Relaxed structures from a DFT study of these cases:
- PH3 adsorbed on amorphous Al2O3 with 7.2 OH per nm²
- the reaction PH3 → PH2* + H* (with the H going to the surface's O) on amorphous Al2O3 with 7.2 OH per nm²
- the reaction O-H* + PH3 → O-PH2* + H2 on amorphous Al2O3 with 7.2 OH per nm²
- the reaction PH3 → PH2* + H* on amorphous Al2O3 with 7.2 OH per nm²

They can include metastable forms and reference structures, such as a clean host or a free molecule. Learned potentials proposed many of the starting structures, and made any amorphous part.

A slab (Al36H17O61P), relaxed in r2SCAN+rVV10 with the first 52 atoms held:
115
Lattice="10.3634 0 0 -0.0736 10.699 0 0 0 27.5" pbc="T T F"
H 0.559 4.656 6
H 9.607 0.713 6.198
H 5.632 10.403 6.731
O 0.467 5.129 6.828
O 9.748 10.666 6.761
H 9.216 6.821 7.071
O 5.081 10.394 7.52
H 5.85 3.325 7.611
H 1.074 0.032 7.696
O 8.667 6.339 7.703
O 9.895 2.857 7.856
O 7.309 9.059 7.923
O 7.394 1.112 8.008
O 5.21 2.731 8.013
O 2.407 3.369 8.13
Al 9.449 4.684 8.081
Al 1.776 5.05 8.104
O 2.843 6.349 8.106
Al 8.641 10.293 8.097
O 1.708 0.529 8.281
Al 1.059 2.227 8.485
Al 5.694 1.061 8.626
O 7.882 4.029 8.639
O 9.609 8.793 8.656
Al 8.473 2.212 8.85
Al 5.698 9.097 8.78
Al 8.071 7.672 8.858
O 3.776 9.044 9.201
Al 3.864 3.176 9.336
O 0.419 4.942 9.326
O 9.387 0.712 9.424
Al 3.141 7.388 9.432
O 4.031 1.361 9.509
O 6.329 7.542 9.528
Al 2.936 10.63 9.5
O 5.972 10.427 9.972
Al 6.879 4.149 10.114
O 0.801 2.328 10.245
O 5.134 4.168 10.174
Al 10.305 8.272 10.16
O 1.593 7.613 10.329
O 9.011 7.104 10.36
O 7.605 2.534 10.503
O 2.728 4.054 10.619
Al 0.226 0.58 10.739
O 4.096 6.629 10.674
Al 0.954 4.024 10.782
O 1.936 10.629 10.955
O 7.274 5.504 11.122
Al 5.875 6.843 11.183
O 9.971 9.604 11.252
Al 4.009 4.947 11.604
Al 5.883 10.119 11.641
Al 8.888 5.931 11.723
O 10.065 4.554 11.961
Al 8.014 1.816 12.091
Al 1.996 7.277 12.076
O 9.733 1.315 12.203
O 6.368 8.449 12.198
O 4.383 10.545 12.5
O 6.871 0.559 12.584
O 2.481 5.652 12.563
O 5.235 5.974 12.615
O 0.286 7.437 12.667
Al 2.548 10.399 12.684
O 4.501 3.591 12.792
Al 10.102 9.142 12.901
O 2.758 8.53 13.061
O 7.635 3.116 13.189
O 2.302 1.444 13.299
O 8.621 5.93 13.541
O 0.895 10.241 13.524
Al 0.377 1.228 13.718
Al 3.514 2.548 13.789
Al 6.026 3.34 13.792
Al 9.669 4.349 13.845
Al 7.076 8.495 13.875
Al 5.367 0.231 14.034
O 8.822 8.625 13.953
Al 2.262 5.391 14.29
Al 5.16 6.142 14.315
O 0.217 2.89 14.382
Al 9.965 7.038 14.435
O 5.066 1.91 14.492
O 0.564 5.513 14.55
H 1.607 3.335 14.802
O 2.578 3.707 14.793
O 6.497 7.152 14.832
O 6.619 9.978 14.79
O 9.42 0.836 14.937
O 6.025 4.706 14.914
O 3.511 6.54 14.879
Al 2.871 8.337 14.926
O 3.892 9.993 14.909
O 1.018 8.046 15.158
Al 7.64 5.64 15.267
O 8.655 4.155 15.392
Al 8.033 10.647 15.669
Al 9.243 2.502 15.79
O 8.938 6.811 15.945
H 3.922 10.064 15.878
H 0.868 8.315 16.072
O 7.608 1.584 16.294
H 8.648 7.661 16.339
O 3.068 8.57 16.689
O 8.416 9.43 16.856
H 7.043 1.813 17.03
O 10.074 2.43 17.307
H 3.049 7.806 17.263
H 0.295 3.145 17.555
H 9.018 9.69 17.556
P 6.76 5.518 17.756
H 5.395 5.74 18.041
H 6.863 4.257 18.382
H 7.293 6.283 18.816

A slab (Al36H17O61P), relaxed in r2SCAN+rVV10 with the first 52 atoms held:
115
Lattice="10.3634 0 0 -0.0736 10.699 0 0 0 27.5" pbc="T T F"
H 0.559 4.656 6
H 9.607 0.713 6.198
H 5.632 10.403 6.731
O 0.467 5.129 6.828
O 9.748 10.666 6.761
H 9.216 6.821 7.071
O 5.081 10.394 7.52
H 5.85 3.325 7.611
H 1.074 0.032 7.696
O 8.667 6.339 7.703
O 9.895 2.857 7.856
O 7.309 9.059 7.923
O 7.394 1.112 8.008
O 5.21 2.731 8.013
O 2.407 3.369 8.13
Al 9.449 4.684 8.081
Al 1.776 5.05 8.104
O 2.843 6.349 8.106
Al 8.641 10.293 8.097
O 1.708 0.529 8.281
Al 1.059 2.227 8.485
Al 5.694 1.061 8.626
O 7.882 4.029 8.639
O 9.609 8.793 8.656
Al 8.473 2.212 8.85
Al 5.698 9.097 8.78
Al 8.071 7.672 8.858
O 3.776 9.044 9.201
Al 3.864 3.176 9.336
O 0.419 4.942 9.326
O 9.387 0.712 9.424
Al 3.141 7.388 9.432
O 4.031 1.361 9.509
O 6.329 7.542 9.528
Al 2.936 10.63 9.5
O 5.972 10.427 9.972
Al 6.879 4.149 10.114
O 0.801 2.328 10.245
O 5.134 4.168 10.174
Al 10.305 8.272 10.16
O 1.593 7.613 10.329
O 9.011 7.104 10.36
O 7.605 2.534 10.503
O 2.728 4.054 10.619
Al 0.226 0.58 10.739
O 4.096 6.629 10.674
Al 0.954 4.024 10.782
O 1.936 10.629 10.955
O 7.274 5.504 11.122
Al 5.875 6.843 11.183
O 9.971 9.604 11.252
Al 4.009 4.947 11.604
Al 5.894 10.122 11.643
Al 8.886 5.939 11.717
O 10.047 4.545 11.954
Al 8.027 1.818 12.086
Al 1.992 7.265 12.079
O 9.751 1.326 12.213
O 6.374 8.447 12.196
O 4.392 10.533 12.5
O 6.89 0.563 12.577
O 2.478 5.647 12.565
O 5.235 5.972 12.615
O 0.267 7.421 12.657
Al 2.556 10.394 12.685
O 4.523 3.557 12.756
Al 10.097 9.125 12.897
O 2.743 8.53 13.057
O 7.67 3.124 13.192
O 2.312 1.428 13.326
O 8.6 5.931 13.538
O 0.886 10.222 13.53
Al 0.407 1.203 13.712
Al 3.503 2.588 13.829
Al 6.029 3.332 13.763
Al 9.624 4.357 13.814
Al 7.066 8.486 13.876
Al 5.352 0.231 14.04
O 8.814 8.635 13.961
Al 2.266 5.345 14.306
Al 5.142 6.131 14.317
O 0.285 2.91 14.357
Al 9.965 7.021 14.436
O 5.084 1.91 14.495
O 0.546 5.492 14.524
H 1.226 3.253 14.656
O 2.628 3.732 14.8
O 6.483 7.146 14.836
O 6.62 9.98 14.783
O 9.418 0.905 14.932
O 6.034 4.697 14.895
O 3.5 6.554 14.874
Al 2.862 8.323 14.924
O 3.89 9.981 14.908
O 1.003 8.033 15.152
Al 7.625 5.634 15.262
O 8.656 4.133 15.381
Al 8.054 10.634 15.634
Al 9.18 2.501 15.864
O 8.929 6.79 15.941
H 3.898 10.061 15.878
H 0.835 8.355 16.046
O 7.616 1.542 16.346
H 8.657 7.641 16.341
O 3.034 8.587 16.689
O 8.488 9.426 16.81
H 6.929 1.763 16.972
O 10.087 2.462 17.327
H 2.947 7.837 17.275
H 0.403 3.116 17.484
H 9.032 9.712 17.547
P 6.71 5.497 17.733
H 5.348 5.792 17.958
H 6.713 4.223 18.341
H 7.24 6.215 18.826

A slab (Al36H17O61P), relaxed in r2SCAN+rVV10 with the first 52 atoms held:
115
Lattice="10.3634 0 0 -0.0736 10.699 0 0 0 27.5" pbc="T T F"
H 0.559 4.656 6
H 9.607 0.713 6.198
H 5.632 10.403 6.731
O 0.467 5.129 6.828
O 9.748 10.666 6.761
H 9.216 6.821 7.071
O 5.081 10.394 7.52
H 5.85 3.325 7.611
H 1.074 0.032 7.696
O 8.667 6.339 7.703
O 9.895 2.857 7.856
O 7.309 9.059 7.923
O 7.394 1.112 8.008
O 5.21 2.731 8.013
O 2.407 3.369 8.13
Al 9.449 4.684 8.081
Al 1.776 5.05 8.104
O 2.843 6.349 8.106
Al 8.641 10.293 8.097
O 1.708 0.529 8.281
Al 1.059 2.227 8.485
Al 5.694 1.061 8.626
O 7.882 4.029 8.639
O 9.609 8.793 8.656
Al 8.473 2.212 8.85
Al 5.698 9.097 8.78
Al 8.071 7.672 8.858
O 3.776 9.044 9.201
Al 3.864 3.176 9.336
O 0.419 4.942 9.326
O 9.387 0.712 9.424
Al 3.141 7.388 9.432
O 4.031 1.361 9.509
O 6.329 7.542 9.528
Al 2.936 10.63 9.5
O 5.972 10.427 9.972
Al 6.879 4.149 10.114
O 0.801 2.328 10.245
O 5.134 4.168 10.174
Al 10.305 8.272 10.16
O 1.593 7.613 10.329
O 9.011 7.104 10.36
O 7.605 2.534 10.503
O 2.728 4.054 10.619
Al 0.226 0.58 10.739
O 4.096 6.629 10.674
Al 0.954 4.024 10.782
O 1.936 10.629 10.955
O 7.274 5.504 11.122
Al 5.875 6.843 11.183
O 9.971 9.604 11.252
Al 4.009 4.947 11.604
Al 5.883 10.121 11.642
Al 8.892 5.935 11.701
O 10.056 4.548 11.953
Al 8.011 1.817 12.089
Al 1.99 7.266 12.083
O 9.741 1.327 12.211
O 6.368 8.45 12.193
O 4.384 10.536 12.5
O 6.884 0.553 12.577
O 2.475 5.647 12.568
O 5.234 5.971 12.62
O 0.271 7.42 12.665
Al 2.55 10.396 12.688
O 4.509 3.57 12.773
Al 10.096 9.12 12.895
O 2.735 8.533 13.065
O 7.627 3.121 13.182
O 2.305 1.426 13.325
O 8.613 5.926 13.511
O 0.876 10.224 13.533
Al 0.394 1.204 13.711
Al 3.49 2.586 13.833
Al 6.008 3.335 13.786
Al 9.676 4.368 13.81
Al 7.062 8.51 13.874
O 8.813 8.611 13.949
Al 5.346 0.237 14.041
O 0.298 2.916 14.335
Al 2.267 5.35 14.31
Al 5.128 6.142 14.324
O 5.067 1.912 14.499
O 0.55 5.518 14.539
Al 9.958 7.045 14.467
H 1.243 3.248 14.656
O 2.616 3.733 14.802
O 6.487 7.147 14.803
O 6.617 9.995 14.79
O 9.401 0.917 14.93
O 6.045 4.717 14.919
O 3.488 6.563 14.875
Al 2.849 8.332 14.934
O 3.888 9.987 14.909
Al 7.641 5.632 15.094
O 0.982 8.056 15.189
O 8.656 4.139 15.343
Al 8.042 10.648 15.665
Al 9.168 2.512 15.854
O 8.849 6.746 15.941
H 3.925 10.043 15.88
H 0.798 8.453 16.051
H 8.56 7.597 16.339
O 7.614 1.565 16.368
O 3.058 8.594 16.69
O 8.473 9.401 16.784
H 7.028 1.767 17.096
O 10.157 2.485 17.262
H 3.011 7.842 17.279
H 9.24 9.582 17.346
H 2.064 0.576 17.541
H 0.293 3.265 17.504
P 1.073 10.44 18.213
H 2.033 9.808 19.037
H 0.753 0.71 19.165

A slab (Al36H17O61P), relaxed in r2SCAN+rVV10 with the first 52 atoms held:
115
Lattice="10.3634 0 0 -0.0736 10.699 0 0 0 27.5" pbc="T T F"
H 0.559 4.656 6
H 9.607 0.713 6.198
H 5.632 10.403 6.731
O 0.467 5.129 6.828
O 9.748 10.666 6.761
H 9.216 6.821 7.071
O 5.081 10.394 7.52
H 5.85 3.325 7.611
H 1.074 0.032 7.696
O 8.667 6.339 7.703
O 9.895 2.857 7.856
O 7.309 9.059 7.923
O 7.394 1.112 8.008
O 5.21 2.731 8.013
O 2.407 3.369 8.13
Al 9.449 4.684 8.081
Al 1.776 5.05 8.104
O 2.843 6.349 8.106
Al 8.641 10.293 8.097
O 1.708 0.529 8.281
Al 1.059 2.227 8.485
Al 5.694 1.061 8.626
O 7.882 4.029 8.639
O 9.609 8.793 8.656
Al 8.473 2.212 8.85
Al 5.698 9.097 8.78
Al 8.071 7.672 8.858
O 3.776 9.044 9.201
Al 3.864 3.176 9.336
O 0.419 4.942 9.326
O 9.387 0.712 9.424
Al 3.141 7.388 9.432
O 4.031 1.361 9.509
O 6.329 7.542 9.528
Al 2.936 10.63 9.5
O 5.972 10.427 9.972
Al 6.879 4.149 10.114
O 0.801 2.328 10.245
O 5.134 4.168 10.174
Al 10.305 8.272 10.16
O 1.593 7.613 10.329
O 9.011 7.104 10.36
O 7.605 2.534 10.503
O 2.728 4.054 10.619
Al 0.226 0.58 10.739
O 4.096 6.629 10.674
Al 0.954 4.024 10.782
O 1.936 10.629 10.955
O 7.274 5.504 11.122
Al 5.875 6.843 11.183
O 9.971 9.604 11.252
Al 4.009 4.947 11.604
Al 5.886 10.121 11.641
Al 8.893 5.935 11.701
O 10.053 4.549 11.95
Al 8.015 1.818 12.088
Al 1.987 7.266 12.083
O 9.741 1.324 12.213
O 6.373 8.449 12.193
O 4.387 10.535 12.498
O 6.882 0.558 12.577
O 2.478 5.649 12.57
O 5.233 5.972 12.623
O 0.264 7.417 12.66
Al 2.552 10.396 12.687
O 4.518 3.563 12.759
Al 10.096 9.12 12.897
O 2.73 8.534 13.065
O 7.634 3.128 13.176
O 2.312 1.423 13.327
O 8.61 5.923 13.513
O 0.877 10.225 13.533
Al 0.396 1.205 13.716
Al 3.495 2.589 13.823
Al 6.013 3.339 13.775
Al 9.669 4.356 13.807
Al 7.064 8.506 13.875
Al 5.353 0.235 14.038
O 8.815 8.614 13.962
O 0.313 2.921 14.307
Al 2.268 5.354 14.314
Al 5.125 6.145 14.327
O 5.074 1.914 14.495
O 0.548 5.509 14.536
Al 9.955 7.034 14.461
H 1.235 3.247 14.647
O 2.651 3.746 14.804
O 6.488 7.144 14.807
O 6.627 9.993 14.784
O 9.412 0.928 14.94
O 6.041 4.715 14.918
O 3.488 6.573 14.884
Al 2.842 8.34 14.937
O 3.903 9.98 14.906
Al 7.64 5.625 15.095
O 0.975 8.046 15.175
O 8.651 4.129 15.344
Al 8.049 10.652 15.659
Al 9.142 2.505 15.89
O 8.852 6.732 15.943
H 3.926 10.038 15.878
H 0.787 8.44 16.035
H 8.575 7.581 16.349
O 7.617 1.538 16.39
O 3.007 8.64 16.691
O 8.522 9.396 16.767
H 6.845 1.77 16.932
H 4.064 3.366 17.08
H 3.536 1.365 17.252
O 10.18 2.498 17.257
H 2.962 7.91 17.306
H 0.273 3.296 17.517
H 8.885 9.65 17.617
P 4.595 2.202 17.683
H 4.035 2.439 18.962

A slab (Al36H17O61P), relaxed in r2SCAN+rVV10 with the first 52 atoms held:
115
Lattice="10.3634 0 0 -0.0736 10.699 0 0 0 27.5" pbc="T T F"
H 0.559 4.656 6
H 9.607 0.713 6.198
H 5.632 10.403 6.731
O 0.467 5.129 6.828
O 9.748 10.666 6.761
H 9.216 6.821 7.071
O 5.081 10.394 7.52
H 5.85 3.325 7.611
H 1.074 0.032 7.696
O 8.667 6.339 7.703
O 9.895 2.857 7.856
O 7.309 9.059 7.923
O 7.394 1.112 8.008
O 5.21 2.731 8.013
O 2.407 3.369 8.13
Al 9.449 4.684 8.081
Al 1.776 5.05 8.104
O 2.843 6.349 8.106
Al 8.641 10.293 8.097
O 1.708 0.529 8.281
Al 1.059 2.227 8.485
Al 5.694 1.061 8.626
O 7.882 4.029 8.639
O 9.609 8.793 8.656
Al 8.473 2.212 8.85
Al 5.698 9.097 8.78
Al 8.071 7.672 8.858
O 3.776 9.044 9.201
Al 3.864 3.176 9.336
O 0.419 4.942 9.326
O 9.387 0.712 9.424
Al 3.141 7.388 9.432
O 4.031 1.361 9.509
O 6.329 7.542 9.528
Al 2.936 10.63 9.5
O 5.972 10.427 9.972
Al 6.879 4.149 10.114
O 0.801 2.328 10.245
O 5.134 4.168 10.174
Al 10.305 8.272 10.16
O 1.593 7.613 10.329
O 9.011 7.104 10.36
O 7.605 2.534 10.503
O 2.728 4.054 10.619
Al 0.226 0.58 10.739
O 4.096 6.629 10.674
Al 0.954 4.024 10.782
O 1.936 10.629 10.955
O 7.274 5.504 11.122
Al 5.875 6.843 11.183
O 9.971 9.604 11.252
Al 4.009 4.947 11.604
Al 5.894 10.122 11.643
Al 8.886 5.939 11.717
O 10.046 4.545 11.953
Al 8.028 1.817 12.085
Al 1.993 7.265 12.079
O 9.752 1.325 12.214
O 6.374 8.447 12.196
O 4.392 10.533 12.501
O 6.891 0.562 12.576
O 2.478 5.647 12.566
O 5.234 5.973 12.616
O 0.268 7.421 12.657
Al 2.556 10.394 12.684
O 4.524 3.557 12.756
Al 10.096 9.125 12.897
O 2.744 8.53 13.055
O 7.674 3.123 13.192
O 2.313 1.426 13.328
O 8.6 5.931 13.538
O 0.887 10.221 13.53
Al 0.408 1.201 13.713
Al 3.503 2.587 13.829
Al 6.031 3.331 13.763
Al 9.622 4.353 13.812
Al 7.066 8.485 13.877
Al 5.35 0.229 14.042
O 8.814 8.632 13.96
Al 2.266 5.346 14.306
Al 5.144 6.128 14.319
O 0.286 2.908 14.359
Al 9.967 7.019 14.434
O 5.084 1.909 14.494
O 0.545 5.488 14.523
H 1.228 3.253 14.655
O 2.627 3.731 14.799
O 6.484 7.146 14.839
O 6.621 9.981 14.784
O 9.418 0.903 14.935
O 6.039 4.696 14.892
O 3.502 6.552 14.874
Al 2.862 8.321 14.921
O 3.893 9.977 14.911
O 1.006 8.027 15.151
Al 7.622 5.632 15.261
O 8.658 4.133 15.38
Al 8.052 10.636 15.637
Al 9.182 2.501 15.865
O 8.932 6.793 15.943
H 3.909 10.041 15.881
H 0.867 8.29 16.068
O 7.618 1.546 16.349
H 8.654 7.651 16.328
O 3.022 8.578 16.691
O 8.474 9.423 16.814
H 6.943 1.765 16.99
O 10.079 2.473 17.335
H 3.065 7.809 17.257
H 0.423 3.1 17.475
H 9.052 9.696 17.529
P 6.94 5.52 17.804
H 5.689 5.094 18.306
H 7.753 4.644 18.557
H 7.09 6.661 18.621

A slab (Al36H17O61P), relaxed in r2SCAN+rVV10 with the first 52 atoms held:
115
Lattice="10.3634 0 0 -0.0736 10.699 0 0 0 27.5" pbc="T T F"
H 0.559 4.656 6
H 9.607 0.713 6.198
H 5.632 10.403 6.731
O 0.467 5.129 6.828
O 9.748 10.666 6.761
H 9.216 6.821 7.071
O 5.081 10.394 7.52
H 5.85 3.325 7.611
H 1.074 0.032 7.696
O 8.667 6.339 7.703
O 9.895 2.857 7.856
O 7.309 9.059 7.923
O 7.394 1.112 8.008
O 5.21 2.731 8.013
O 2.407 3.369 8.13
Al 9.449 4.684 8.081
Al 1.776 5.05 8.104
O 2.843 6.349 8.106
Al 8.641 10.293 8.097
O 1.708 0.529 8.281
Al 1.059 2.227 8.485
Al 5.694 1.061 8.626
O 7.882 4.029 8.639
O 9.609 8.793 8.656
Al 8.473 2.212 8.85
Al 5.698 9.097 8.78
Al 8.071 7.672 8.858
O 3.776 9.044 9.201
Al 3.864 3.176 9.336
O 0.419 4.942 9.326
O 9.387 0.712 9.424
Al 3.141 7.388 9.432
O 4.031 1.361 9.509
O 6.329 7.542 9.528
Al 2.936 10.63 9.5
O 5.972 10.427 9.972
Al 6.879 4.149 10.114
O 0.801 2.328 10.245
O 5.134 4.168 10.174
Al 10.305 8.272 10.16
O 1.593 7.613 10.329
O 9.011 7.104 10.36
O 7.605 2.534 10.503
O 2.728 4.054 10.619
Al 0.226 0.58 10.739
O 4.096 6.629 10.674
Al 0.954 4.024 10.782
O 1.936 10.629 10.955
O 7.274 5.504 11.122
Al 5.875 6.843 11.183
O 9.971 9.604 11.252
Al 4.009 4.947 11.604
Al 5.886 10.121 11.641
Al 8.893 5.935 11.701
O 10.054 4.549 11.95
Al 8.015 1.818 12.088
Al 1.988 7.266 12.084
O 9.741 1.324 12.213
O 6.373 8.449 12.193
O 4.388 10.534 12.499
O 6.884 0.557 12.576
O 2.479 5.649 12.571
O 5.234 5.971 12.623
O 0.265 7.417 12.66
Al 2.552 10.396 12.687
O 4.519 3.563 12.758
Al 10.096 9.12 12.897
O 2.731 8.534 13.065
O 7.634 3.128 13.176
O 2.313 1.423 13.328
O 8.611 5.923 13.513
O 0.878 10.225 13.533
Al 0.397 1.204 13.716
Al 3.495 2.59 13.823
Al 6.013 3.339 13.774
Al 9.67 4.357 13.808
Al 7.064 8.505 13.874
Al 5.353 0.234 14.039
O 8.816 8.614 13.961
O 0.313 2.921 14.307
Al 2.268 5.354 14.314
Al 5.125 6.145 14.327
O 5.075 1.914 14.495
O 0.548 5.51 14.535
Al 9.955 7.034 14.461
H 1.234 3.247 14.649
O 2.652 3.746 14.805
O 6.489 7.144 14.807
O 6.627 9.993 14.783
O 9.414 0.926 14.94
O 6.04 4.714 14.918
O 3.488 6.574 14.884
Al 2.841 8.34 14.938
O 3.903 9.98 14.907
Al 7.64 5.624 15.095
O 0.974 8.045 15.174
O 8.651 4.129 15.343
Al 8.05 10.651 15.658
Al 9.141 2.505 15.89
O 8.853 6.732 15.943
H 3.927 10.038 15.879
H 0.788 8.439 16.036
H 8.575 7.58 16.349
O 7.616 1.537 16.386
O 3.003 8.642 16.692
O 8.523 9.395 16.766
H 6.842 1.768 16.924
H 4.079 3.391 17.091
H 3.528 1.393 17.259
O 10.177 2.499 17.258
H 2.96 7.912 17.307
H 0.257 3.302 17.526
H 8.886 9.649 17.616
P 4.603 2.215 17.676
H 4.071 2.45 18.968

A slab (Al36H14O61), relaxed in r2SCAN+rVV10 with the first 52 atoms held:
111
Lattice="10.3634 0 0 -0.0736 10.699 0 0 0 27.5" pbc="T T F"
H 0.559 4.656 6
H 9.607 0.713 6.198
H 5.632 10.403 6.731
O 0.467 5.129 6.828
O 9.748 10.666 6.761
H 9.216 6.821 7.071
O 5.081 10.394 7.52
H 5.85 3.325 7.611
H 1.074 0.032 7.696
O 8.667 6.339 7.703
O 9.895 2.857 7.856
O 7.309 9.059 7.923
O 7.394 1.112 8.008
O 5.21 2.731 8.013
O 2.407 3.369 8.13
Al 9.449 4.684 8.081
Al 1.776 5.05 8.104
O 2.843 6.349 8.106
Al 8.641 10.293 8.097
O 1.708 0.529 8.281
Al 1.059 2.227 8.485
Al 5.694 1.061 8.626
O 7.882 4.029 8.639
O 9.609 8.793 8.656
Al 8.473 2.212 8.85
Al 5.698 9.097 8.78
Al 8.071 7.672 8.858
O 3.776 9.044 9.201
Al 3.864 3.176 9.336
O 0.419 4.942 9.326
O 9.387 0.712 9.424
Al 3.141 7.388 9.432
O 4.031 1.361 9.509
O 6.329 7.542 9.528
Al 2.936 10.63 9.5
O 5.972 10.427 9.972
Al 6.879 4.149 10.114
O 0.801 2.328 10.245
O 5.134 4.168 10.174
Al 10.305 8.272 10.16
O 1.593 7.613 10.329
O 9.011 7.104 10.36
O 7.605 2.534 10.503
O 2.728 4.054 10.619
Al 0.226 0.58 10.739
O 4.096 6.629 10.674
Al 0.954 4.024 10.782
O 1.936 10.629 10.955
O 7.274 5.504 11.122
Al 5.875 6.843 11.183
O 9.971 9.604 11.252
Al 4.009 4.947 11.604
Al 5.878 10.12 11.64
Al 8.893 5.928 11.705
O 10.069 4.555 11.955
Al 8.005 1.817 12.092
Al 1.992 7.277 12.081
O 9.725 1.311 12.204
O 6.369 8.453 12.196
O 4.381 10.548 12.498
O 6.869 0.554 12.584
O 2.482 5.653 12.57
O 5.236 5.974 12.62
O 0.282 7.437 12.67
Al 2.548 10.4 12.684
O 4.489 3.602 12.809
Al 10.101 9.14 12.902
O 2.75 8.532 13.066
O 7.598 3.121 13.169
O 2.305 1.441 13.302
O 8.628 5.931 13.513
O 0.892 10.241 13.522
Al 0.377 1.228 13.716
Al 3.507 2.551 13.802
Al 6.012 3.349 13.805
Al 9.709 4.349 13.832
Al 7.075 8.517 13.876
Al 5.366 0.238 14.033
O 8.823 8.619 13.96
Al 2.262 5.398 14.303
Al 5.148 6.157 14.323
O 0.223 2.89 14.354
O 5.064 1.915 14.501
O 0.563 5.527 14.547
Al 9.958 7.049 14.457
O 2.59 3.718 14.812
O 6.502 7.154 14.805
O 6.627 9.999 14.793
H 1.635 3.345 14.87
O 6.04 4.728 14.933
O 3.503 6.557 14.885
Al 2.855 8.348 14.934
O 3.899 9.994 14.906
O 9.44 0.838 14.96
Al 7.661 5.628 15.103
O 0.995 8.053 15.175
O 8.651 4.15 15.349
Al 8.039 10.662 15.689
Al 9.28 2.525 15.792
O 8.863 6.759 15.941
H 3.927 10.054 15.878
H 0.855 8.335 16.087
O 7.654 1.595 16.34
H 8.565 7.6 16.344
O 3.029 8.61 16.691
O 8.415 9.401 16.826
H 7.001 1.887 16.974
O 10.235 2.638 17.222
H 3.061 7.861 17.284
H 0.12 1.878 17.743
H 8.811 9.598 17.674

A slab (Al36H17O61P), relaxed in r2SCAN+rVV10 with the first 52 atoms held:
115
Lattice="10.3634 0 0 -0.0736 10.699 0 0 0 27.5" pbc="T T F"
H 0.559 4.656 6
H 9.607 0.713 6.198
H 5.632 10.403 6.731
O 0.467 5.129 6.828
O 9.748 10.666 6.761
H 9.216 6.821 7.071
O 5.081 10.394 7.52
H 5.85 3.325 7.611
H 1.074 0.032 7.696
O 8.667 6.339 7.703
O 9.895 2.857 7.856
O 7.309 9.059 7.923
O 7.394 1.112 8.008
O 5.21 2.731 8.013
O 2.407 3.369 8.13
Al 9.449 4.684 8.081
Al 1.776 5.05 8.104
O 2.843 6.349 8.106
Al 8.641 10.293 8.097
O 1.708 0.529 8.281
Al 1.059 2.227 8.485
Al 5.694 1.061 8.626
O 7.882 4.029 8.639
O 9.609 8.793 8.656
Al 8.473 2.212 8.85
Al 5.698 9.097 8.78
Al 8.071 7.672 8.858
O 3.776 9.044 9.201
Al 3.864 3.176 9.336
O 0.419 4.942 9.326
O 9.387 0.712 9.424
Al 3.141 7.388 9.432
O 4.031 1.361 9.509
O 6.329 7.542 9.528
Al 2.936 10.63 9.5
O 5.972 10.427 9.972
Al 6.879 4.149 10.114
O 0.801 2.328 10.245
O 5.134 4.168 10.174
Al 10.305 8.272 10.16
O 1.593 7.613 10.329
O 9.011 7.104 10.36
O 7.605 2.534 10.503
O 2.728 4.054 10.619
Al 0.226 0.58 10.739
O 4.096 6.629 10.674
Al 0.954 4.024 10.782
O 1.936 10.629 10.955
O 7.274 5.504 11.122
Al 5.875 6.843 11.183
O 9.971 9.604 11.252
Al 4.009 4.947 11.604
Al 5.897 10.144 11.65
Al 8.894 5.938 11.704
O 10.03 4.518 11.917
Al 8.037 1.844 12.102
Al 1.99 7.265 12.071
O 9.733 1.3 12.207
O 6.364 8.46 12.2
O 4.386 10.559 12.5
O 6.862 0.625 12.578
O 2.452 5.63 12.562
O 5.23 5.972 12.617
O 0.28 7.419 12.653
Al 2.555 10.386 12.684
O 4.52 3.588 12.801
Al 10.1 9.117 12.905
O 2.764 8.516 13.046
O 2.29 1.451 13.324
O 7.739 3.148 13.293
O 8.62 5.927 13.478
O 0.908 10.218 13.502
Al 0.387 1.199 13.712
Al 3.526 2.545 13.798
Al 6.05 3.357 13.81
Al 9.526 4.315 13.753
Al 7.055 8.458 13.885
O 8.805 8.616 13.962
Al 5.341 0.227 14.053
O 0.037 2.851 14.347
Al 2.191 5.385 14.292
Al 5.129 6.124 14.32
Al 9.889 6.97 14.407
O 5.088 1.918 14.502
O 0.484 5.429 14.545
O 2.596 3.711 14.816
O 6.612 9.98 14.761
O 6.013 4.699 14.94
O 3.467 6.516 14.86
O 6.416 7.175 14.881
Al 2.835 8.308 14.909
O 3.855 10.01 14.891
O 9.507 0.687 14.994
H 1.702 3.333 15.015
O 0.983 7.972 15.131
O 8.661 4.222 15.595
Al 7.374 5.737 15.738
Al 8.054 10.55 15.663
Al 9.309 2.351 15.767
H 3.845 10.043 15.866
O 8.9 6.788 15.958
H 0.863 8.185 16.066
H 9.349 4.572 16.193
O 7.696 1.543 16.286
H 8.711 7.653 16.393
O 3.017 8.573 16.66
H 7.026 1.904 16.87
O 8.406 9.349 16.868
O 10.339 2.691 17.102
H 3.246 7.847 17.238
H 7.821 9.225 17.617
H 5.282 5.928 17.7
H 10.26 2.326 17.98
P 6.598 5.458 17.963
H 7.035 6.692 18.516
